Relaxed surfaces of BaHgICl (P4/nmm)

Miller indices refer to the conventional cell with roughly a = 5.0 Å, c = 11.8 Å. A slab's termination, or an adsorbate's site, needn't be the most stable one. Unless it was free, the lattice is the bulk crystal's, which may come from another functional.

A (001) slab (2 Ba, 2 Cl, 2 Hg and 2 I atoms), relaxed in r2SCAN with the first 4 atoms held:
8
Lattice="4.8398 0 0 0 4.8398 0 0 0 25.6685" pbc="T T F"
Cl 3.63 1.21 11.192
Cl 1.21 3.63 11.192
Ba 1.21 1.21 13.123
I 3.63 3.63 14.485
I 1.21 1.21 7.876
Ba 3.63 3.63 9.266
Hg 3.63 1.21 17.748
Hg 1.21 3.63 17.748

A (001) slab (4 Ba, 4 Cl, 4 Hg and 4 I atoms), relaxed in r2SCAN:
16
Lattice="4.8398 0 0 0 9.6797 0 0 0 28.9521" pbc="T T F"
Hg 3.63 3.653 7.897
Hg 1.21 5.855 7.932
I 1.21 3.622 11.183
I 1.21 8.475 11.155
Ba 3.63 6.057 12.54
Ba 3.63 1.202 12.553
Cl 1.21 1.206 14.482
Cl 3.63 3.634 14.47
Cl 1.21 6.054 14.47
Cl 3.63 8.466 14.482
Ba 1.21 3.637 16.399
Ba 1.21 8.462 16.412
I 3.63 1.218 17.769
I 3.63 6.044 17.797
Hg 3.63 8.664 21.02
Hg 1.21 1.187 21.056
